Relaxed surfaces of Ta5N8Na2 (P2/c)

Miller indices refer to the conventional cell with roughly a = 10.8 Å, b = 6.2 Å, c = 5.4 Å, beta = 99.6°. A slab's termination, or an adsorbate's site, needn't be the most stable one. Unless it was free, the lattice is the bulk crystal's, which may come from another functional.

A (100) slab (16 N, 4 Na and 10 Ta atoms), relaxed in r2SCAN with the first 10 atoms held:
30
Lattice="5.3705 0 0 0 6.1985 0 0 0 25.4517" pbc="T T F"
N 2.193 2.259 11.439
N 4.879 3.939 11.439
N 4.885 0.756 11.465
N 2.2 5.443 11.465
Ta 1.343 0.779 12.726
Ta 4.028 5.419 12.726
N 3.17 0.756 13.987
N 0.492 2.259 14.013
N 3.177 3.939 14.013
N 0.485 5.443 13.987
Na 2.101 2.192 7.586
Na 4.786 4.006 7.586
N 1.333 0.784 9.219
N 3.945 2.376 9.181
N 1.259 3.822 9.181
N 4.018 5.415 9.219
Ta 3.167 0.753 10.103
Ta 0.482 5.446 10.103
Ta 0.311 2.396 10.411
Ta 2.996 3.803 10.411
Ta 2.39 2.406 14.983
Ta 5.075 3.793 14.983
Ta 4.966 0.788 15.426
Ta 2.281 5.41 15.426
N 4.098 2.383 16.241
N 1.413 3.816 16.241
N 1.376 0.768 16.274
N 4.062 5.431 16.274
Na 2.492 1.909 17.959
Na 5.178 4.29 17.959

A (100) slab (16 N, 4 Na and 10 Ta atoms), relaxed in r2SCAN with the first 10 atoms held:
30
Lattice="5.3705 0 0 0 6.1985 0 0 0 23.7323" pbc="T T F"
Ta 3.139 0.778 10.141
Ta 0.454 5.42 10.141
Ta 0.319 2.399 10.414
Ta 3.004 3.8 10.414
N 2.193 2.259 11.439
N 4.879 3.939 11.439
N 4.885 0.756 11.465
N 2.2 5.443 11.465
Ta 1.343 0.779 12.726
Ta 4.028 5.419 12.726
Na 4.902 0.82 7.493
Na 2.216 5.379 7.493
Na 2.153 2.337 7.556
Na 4.838 3.862 7.556
N 1.319 0.758 9.132
N 3.942 2.35 9.126
N 1.257 3.848 9.126
N 4.004 5.441 9.132
N 3.146 0.669 14.026
N 0.461 5.529 14.026
N 0.622 2.218 14.059
N 3.308 3.98 14.059
Ta 2.476 2.392 15.137
Ta 5.161 3.806 15.137
Ta 5.166 0.77 15.512
Ta 2.481 5.428 15.512
N 4.204 2.367 16.159
N 1.519 3.831 16.159
N 1.551 0.808 16.289
N 4.236 5.391 16.289

A (101) slab (48 N, 12 Na and 30 Ta atoms), relaxed in r2SCAN:
90
Lattice="6.1985 0 0 0 12.7223 0 0 0 26.5068" pbc="T T F"
N 2.098 0.596 7.447
N 5.404 6.493 7.35
N 2.366 6.553 7.425
Na 0.716 8.56 7.385
Na 3.854 8.629 7.399
N 2.268 3.749 7.684
N 5.649 3.691 7.75
Ta 3.837 5.332 7.656
N 5.314 10.693 7.702
N 5.462 0.722 7.831
Ta 0.775 5.353 7.802
Ta 0.884 2.212 7.891
N 2.282 10.585 7.884
Ta 0.766 11.868 7.945
Ta 3.885 12.158 7.935
N 3.884 5.207 9.607
N 0.787 5.257 9.701
N 3.93 11.901 9.83
N 0.861 2.278 9.876
Ta 2.505 3.658 9.897
Ta 5.377 3.77 9.897
Na 2.325 7.085 9.911
Na 5.387 7.11 9.894
Ta 2.265 10.242 9.922
N 0.715 11.873 9.923
Ta 5.401 0.876 10.024
N 3.884 2.236 9.952
N 0.712 9.014 10.018
N 3.797 9.003 10.003
Ta 5.328 10.33 10.123
N 2.374 3.708 11.946
N 5.496 3.727 11.919
Ta 0.771 2.351 12.016
N 2.215 10.403 12.008
N 2.331 0.758 12.125
Na 0.802 5.605 12.133
N 5.436 10.487 12.143
N 5.424 0.732 12.157
Ta 3.807 2.126 12.155
Na 3.868 5.61 12.166
Ta 3.848 8.984 12.239
Ta 0.907 12.047 12.238
N 2.3 7.487 12.269
N 5.364 7.534 12.321
Ta 0.748 8.825 12.316
Ta 5.451 0.897 14.19
N 0.835 2.188 14.186
N 3.898 2.235 14.237
Ta 2.35 0.738 14.268
Na 2.33 4.112 14.34
N 0.775 8.99 14.349
Ta 5.292 10.397 14.269
Na 5.396 4.117 14.374
Ta 2.391 7.596 14.352
N 3.867 8.964 14.382
N 0.763 11.957 14.364
Ta 5.428 7.371 14.491
N 3.983 12.041 14.498
N 0.703 5.995 14.588
N 3.824 6.014 14.561
Ta 0.871 12.115 16.384
N 2.401 0.718 16.504
N 5.487 0.707 16.489
Ta 0.797 8.846 16.483
Na 0.811 2.612 16.613
Na 3.873 2.637 16.596
Ta 0.822 5.952 16.61
Ta 3.693 6.063 16.61
N 5.337 7.444 16.631
N 2.315 7.486 16.555
N 5.483 10.571 16.583
Ta 3.933 12.203 16.585
N 2.268 10.544 16.676
N 5.412 4.465 16.806
N 2.314 4.515 16.9
Ta 5.314 7.51 18.616
Ta 2.313 10.286 18.571
Ta 5.433 10.577 18.562
N 3.916 11.859 18.622
Ta 5.424 4.369 18.705
N 0.737 9 18.676
N 0.549 6.031 18.757
N 3.931 5.973 18.823
N 0.885 11.752 18.805
Ta 2.362 4.39 18.85
Na 2.344 1.093 19.108
Na 5.482 1.162 19.121
N 3.832 3.169 19.082
N 4.1 9.126 19.059
N 0.795 3.229 19.156

A (201) slab (48 N, 12 Na and 30 Ta atoms), relaxed in r2SCAN:
90
Lattice="6.1985 0 0 0 16.3414 0 0 0 25.6022" pbc="T T F"
Na 2.296 15.888 6.62
N 0.916 1.146 7.368
N 3.889 0.983 7.523
N 4.113 3.675 7.834
Ta 5.455 2.116 7.906
Ta 2.341 2.464 8.044
N 0.736 3.69 8.275
Na 4.014 13.46 8.427
Ta 5.324 5.048 8.726
N 3.93 6.575 8.934
N 0.566 6.512 8.988
N 2.431 15.143 9
N 5.475 15.158 9.104
Ta 2.35 8.079 9.325
N 0.792 9.293 9.337
Ta 3.936 0.05 9.356
N 3.825 9.332 9.406
Ta 5.416 8.078 9.475
Ta 0.869 16.334 9.52
N 2.267 1.616 9.769
N 5.5 1.565 9.815
Na 2.317 11.188 10.086
Na 5.484 11.163 10.098
Ta 0.795 3.179 10.42
N 2.316 4.494 10.719
N 5.338 4.562 10.659
N 3.919 12.988 10.706
N 0.846 13.024 10.848
Ta 3.695 5.876 11.038
Ta 0.825 5.99 11.072
Ta 2.343 14.432 11.118
N 2.319 7.453 11.176
Ta 5.461 14.281 11.164
N 5.402 7.479 11.278
N 3.989 15.89 11.389
N 0.771 15.921 11.514
Na 3.865 9.225 11.927
Na 0.828 9.186 11.954
Ta 5.263 1.065 12.082
N 0.747 2.454 12.433
N 3.868 2.484 12.406
N 5.497 10.936 12.585
N 2.378 10.966 12.555
Ta 5.419 4.065 12.74
Ta 2.381 3.798 12.815
Ta 3.817 12.544 12.787
Ta 0.779 12.276 12.863
N 0.701 5.405 13.017
N 3.82 5.375 13.047
N 2.331 13.857 13.196
N 5.452 13.887 13.17
Ta 0.935 15.277 13.52
Na 5.371 7.156 13.648
Na 2.334 7.116 13.675
N 5.428 0.42 14.088
N 2.21 0.451 14.213
N 0.797 8.862 14.324
Ta 0.737 2.06 14.438
N 3.88 8.889 14.426
Ta 3.855 1.91 14.484
Ta 5.374 10.351 14.53
Ta 2.503 10.465 14.564
N 5.353 3.317 14.755
N 2.28 3.354 14.896
N 0.86 11.779 14.943
N 3.882 11.847 14.884
Ta 5.404 13.163 15.182
Na 0.715 5.178 15.504
Na 3.882 5.153 15.516
N 3.931 14.725 15.833
N 0.698 14.777 15.787
Ta 5.329 0.007 16.082
Ta 0.783 8.264 16.127
N 2.373 7.01 16.196
Ta 2.263 16.291 16.246
N 5.407 7.049 16.266
Ta 3.848 8.263 16.277
N 0.723 1.183 16.498
N 3.768 1.199 16.603
N 5.632 9.829 16.614
N 2.269 9.767 16.668
Ta 0.874 11.294 16.876
Na 2.184 2.881 17.175
N 5.462 12.652 17.327
Ta 3.857 13.877 17.558
Ta 0.744 14.226 17.696
N 2.085 12.666 17.768
N 2.309 15.358 18.079
N 5.282 15.196 18.234
Na 3.902 0.453 18.982
